Relaxed surfaces of PdZrTe (P4/nmm)

Miller indices refer to the conventional cell with roughly a = 4.0 Å, c = 8.2 Å. A slab's termination, or an adsorbate's site, needn't be the most stable one. Unless it was free, the lattice is the bulk crystal's, which may come from another functional.

A (001) slab (4 Pd, 4 Te and 4 Zr atoms), relaxed in r2SCAN:
12
Lattice="3.9353 0 0 0 3.9353 0 0 0 29.5712" pbc="T T F"
Te 2.951 2.951 7.386
Zr 0.984 0.984 8.662
Pd 2.951 0.984 10.617
Pd 0.984 2.951 10.617
Zr 2.951 2.951 12.607
Te 0.984 0.984 13.728
Te 2.951 2.951 15.843
Zr 0.984 0.984 16.964
Pd 2.951 0.984 18.955
Pd 0.984 2.951 18.955
Zr 2.951 2.951 20.909
Te 0.984 0.984 22.185
